Relaxed crystal structures

HfMoO4 (P2/c), relaxed in r2SCAN+U:
{"group": "P2/c", "cell": {"a": 4.76, "b": 5.685, "c": 5.303, "beta": 92.09}, "sites": [["Hf", "2f", 0.5, 0.6702, 0.25], ["Mo", "2e", 0, 0.1568, 0.25], ["O", "4g", 0.222, 0.1116, 0.9161], ["O", "4g", 0.2725, 0.3827, 0.4126]]}

HfMoO4 (P21/c), relaxed in r2SCAN+U:
{"group": "P2_1/c", "cell": {"a": 10.72, "b": 4.774, "c": 5.718, "beta": 101.36}, "sites": [["Hf", "4e", 0.8746, 0.0025, 0.1265], ["Mo", "4e", 0.3773, 0.0008, 0.2914], ["O", "4e", 0.7913, 0.2913, 0.3021], ["O", "4e", 0.9609, 0.7327, 0.3816], ["O", "4e", 0.2975, 0.2835, 0.479], ["O", "4e", 0.4533, 0.7913, 0.6099]]}

HfMoO4 (P21/c), relaxed in r2SCAN+U:
{"group": "P2_1/c", "cell": {"a": 31.501, "b": 4.781, "c": 5.703, "beta": 90.77}, "sites": [["Hf", "4e", 0.042, -0.0007, 0.8287], ["Hf", "4e", 0.1264, 0.0017, 0.1813], ["Hf", "4e", 0.2103, 0.9985, 0.8406], ["Mo", "4e", 0.2944, -0.0003, 0.1726], ["Mo", "4e", 0.3765, -0.0011, 0.5039], ["Mo", "4e", 0.4588, 0.0004, 0.8349], ["O", "4e", 0.0128, 0.2282, 0.1075], ["O", "4e", 0.0714, 0.7741, 0.1133], ["O", "4e", 0.0969, 0.2277, 0.8983], ["O", "4e", 0.1552, 0.773, 0.902], ["O", "4e", 0.1811, 0.2337, 0.1145], ["O", "4e", 0.2378, 0.7931, 0.1375], ["O", "4e", 0.268, 0.2147, 0.8863], ["O", "4e", 0.3191, 0.7954, 0.4674], ["O", "4e", 0.3515, 0.1981, 0.208], ["O", "4e", 0.4012, 0.8032, 0.8013], ["O", "4e", 0.4343, 0.197, 0.5374], ["O", "4e", 0.4833, 0.804, 0.1326]]}

HfMoO4 (P21/c), relaxed in r2SCAN+U:
{"group": "P2_1/c", "cell": {"a": 5.707, "b": 4.788, "c": 5.745, "beta": 112.34}, "sites": [["Hf", "2a", 0, 0, 0], ["Mo", "2d", 0.5, 0, 0.5], ["O", "4e", 0.1535, 0.8111, 0.3515], ["O", "4e", 0.3527, 0.2014, 0.1475]]}

HfMoO4 (I41/a), relaxed in r2SCAN+U:
{"group": "I4_1/a", "origin": 2, "cell": {"a": 5.002, "c": 10.033}, "sites": [["Mo", "4a", 0, 0.25, 0.125], ["Hf", "4b", 0, 0.25, 0.625], ["O", "16f", 0.2434, 1.0037, 0.2422]]}

HfMoO4 (P21/c), relaxed in r2SCAN+U:
{"group": "P2_1/c", "cell": {"a": 10.152, "b": 5.052, "c": 5.012, "beta": 93.97}, "sites": [["Hf", "4e", 0.139, 0.0264, 0.1874], ["Mo", "4e", 0.3787, -0.0046, 0.7307], ["O", "4e", 0.0445, 0.3759, 0.2976], ["O", "4e", 0.2474, 0.7481, 0.454], ["O", "4e", 0.2674, 0.2376, 0.4682], ["O", "4e", 0.5044, 0.251, 0.4942]]}

HfMoO4 (P4/mmm), relaxed in r2SCAN+U:
{"group": "P4/mmm", "cell": {"a": 3.539, "c": 4.999}, "sites": [["Hf", "1a", 0, 0, 0], ["Mo", "1d", 0.5, 0.5, 0.5], ["O", "4i", 0, 0.5, 0.2537]]}

HfMoO4 (Pc), relaxed in r2SCAN+U:
{"group": "Pc", "cell": {"a": 4.987, "b": 30.516, "c": 5.003, "beta": 89.51}, "sites": [["Hf", "2a", 0.7355, 0.0491, 0.2632], ["Hf", "2a", 0.2703, 0.0376, 0.7648], ["Hf", "2a", 0.2718, 0.1353, 0.2628], ["Hf", "2a", 0.7332, 0.1243, 0.7611], ["Hf", "2a", 0.733, 0.2195, 0.25], ["Hf", "2a", 0.2478, 0.2141, 0.7664], ["Mo", "2a", 0.2331, 0.2983, 0.2558], ["Mo", "2a", 0.736, 0.2987, 0.7544], ["Mo", "2a", 0.7317, 0.3792, 0.2533], ["Mo", "2a", 0.2327, 0.3792, 0.7539], ["Mo", "2a", 0.2321, 0.4597, 0.2537], ["Mo", "2a", 0.7323, 0.4597, 0.7536], ["O", "2a", 0.0735, 0.02, 0.1272], ["O", "2a", 0.5441, 0.9969, 0.0144], ["O", "2a", 0.931, 0.1064, 0.1236], ["O", "2a", 0.9355, 0.0671, 0.6235], ["O", "2a", 0.4618, 0.0833, 0.0152], ["O", "2a", 0.4613, 0.0896, 0.5174], ["O", "2a", 0.0729, 0.189, 0.1188], ["O", "2a", 0.059, 0.1573, 0.6181], ["O", "2a", 0.5382, 0.1699, 0.0038], ["O", "2a", 0.5399, 0.1762, 0.5101], ["O", "2a", 0.9823, 0.2624, -0.0062], ["O", "2a", 0.9888, 0.2529, 0.5108], ["O", "2a", 0.4859, 0.2562, 0.0096], ["O", "2a", 0.4837, 0.2601, 0.5107], ["O", "2a", -0.016, 0.3405, 0.0056], ["O", "2a", -0.0187, 0.3372, 0.5039], ["O", "2a", 0.4831, 0.3378, 0.003], ["O", "2a", 0.4803, 0.3399, 0.5016], ["O", "2a", -0.0178, 0.4204, 0.0036], ["O", "2a", -0.0178, 0.4185, 0.5037], ["O", "2a", 0.4821, 0.4186, 0.0035], ["O", "2a", 0.4822, 0.4203, 0.5037], ["O", "2a", -0.0178, 0.5005, 0.0036], ["O", "2a", 0.4822, 0.4995, 0.0037]]}

HfMoO4 (P-1), relaxed in r2SCAN+U:
{"group": "P-1", "cell": {"a": 5.01, "b": 5.007, "c": 30.603, "alpha": 90.87, "beta": 91.84, "gamma": 90.5}, "sites": [["Hf", "2i", 0.2438, 0.041, 0.0377], ["Hf", "2i", 0.6952, 0.5431, 0.05], ["Hf", "2i", 0.1802, 0.4711, 0.1254], ["Hf", "2i", 0.643, 0.9797, 0.1363], ["Hf", "2i", 0.1921, -0.0272, 0.2192], ["Hf", "2i", 0.6866, 0.4795, 0.2155], ["Mo", "2i", 0.208, 0.4828, 0.2993], ["Mo", "2i", 0.7088, -0.0172, 0.2989], ["Mo", "2i", 0.2265, -0.0114, 0.3796], ["Mo", "2i", 0.7261, 0.4886, 0.3795], ["Mo", "2i", 0.2421, 0.4962, 0.4598], ["Mo", "2i", 0.7421, -0.0038, 0.4598], ["O", "2i", 0.9453, 0.7809, 0.0181], ["O", "2i", 0.5413, 0.2516, 0.0055], ["O", "2i", -0.0125, 0.2796, 0.0702], ["O", "2i", 0.8966, 0.7393, 0.1046], ["O", "2i", 0.4038, 0.7604, 0.0817], ["O", "2i", 0.4753, 0.2604, 0.0925], ["O", "2i", 0.8904, 0.2971, 0.1616], ["O", "2i", 0.8563, 0.8144, 0.1886], ["O", "2i", 0.3758, 0.7335, 0.1683], ["O", "2i", 0.3994, 0.2346, 0.1787], ["O", "2i", 0.9439, 0.2334, 0.2536], ["O", "2i", 0.9565, 0.7221, 0.2635], ["O", "2i", 0.4493, 0.7318, 0.2553], ["O", "2i", 0.4498, 0.2321, 0.2615], ["O", "2i", 0.9689, 0.2352, 0.3375], ["O", "2i", 0.9669, 0.7369, 0.3412], ["O", "2i", 0.4672, 0.734, 0.3378], ["O", "2i", 0.4705, 0.2331, 0.3408], ["O", "2i", 0.984, 0.2424, 0.4186], ["O", "2i", 0.9844, 0.7425, 0.4208], ["O", "2i", 0.484, 0.7422, 0.4187], ["O", "2i", 0.4843, 0.2425, 0.4207], ["O", "2i", -0.0001, 0.2499, 0.4994], ["O", "2i", 0.5001, 0.25, 0.5006]]}

HfMoO4 (P-4m2), relaxed in r2SCAN+U:
{"group": "P-4m2", "cell": {"a": 3.534, "c": 65.798}, "sites": [["Hf", "1a", 0, 0, 0], ["Hf", "2f", 0.5, 0.5, 0.0398], ["Hf", "2e", 0, 0, 0.0795], ["Hf", "2f", 0.5, 0.5, 0.1192], ["Hf", "2e", 0, 0, 0.1589], ["Hf", "2f", 0.5, 0.5, 0.1984], ["Hf", "2e", 0, 0, 0.2376], ["Mo", "2f", 0.5, 0.5, 0.2759], ["Mo", "2e", 0, 0, 0.3133], ["Mo", "2f", 0.5, 0.5, 0.3506], ["Mo", "2e", 0, 0, 0.388], ["Mo", "2f", 0.5, 0.5, 0.4253], ["Mo", "2e", 0, 0, 0.4627], ["Mo", "1c", 0.5, 0.5, 0.5], ["O", "2g", 0, 0.5, 0.024], ["O", "2g", 0, 0.5, 0.0638], ["O", "2g", 0, 0.5, 0.1034], ["O", "2g", 0, 0.5, 0.143], ["O", "2g", 0, 0.5, 0.1822], ["O", "2g", 0, 0.5, 0.2209], ["O", "2g", 0, 0.5, 0.2588], ["O", "2g", 0, 0.5, 0.2954], ["O", "2g", 0, 0.5, 0.3323], ["O", "2g", 0, 0.5, 0.3695], ["O", "2g", 0, 0.5, 0.4067], ["O", "2g", 0, 0.5, 0.444], ["O", "2g", 0, 0.5, 0.4814], ["O", "2g", 0, 0.5, 0.5187], ["O", "2g", 0, 0.5, 0.5561], ["O", "2g", 0, 0.5, 0.5934], ["O", "2g", 0, 0.5, 0.6309], ["O", "2g", 0, 0.5, 0.6684], ["O", "2g", 0, 0.5, 0.7062], ["O", "2g", 0, 0.5, 0.7449], ["O", "2g", 0, 0.5, 0.7851], ["O", "2g", 0, 0.5, 0.8251], ["O", "2g", 0, 0.5, 0.8649], ["O", "2g", 0, 0.5, 0.9047], ["O", "2g", 0, 0.5, 0.9445], ["O", "2g", 0, 0.5, 0.9843]]}
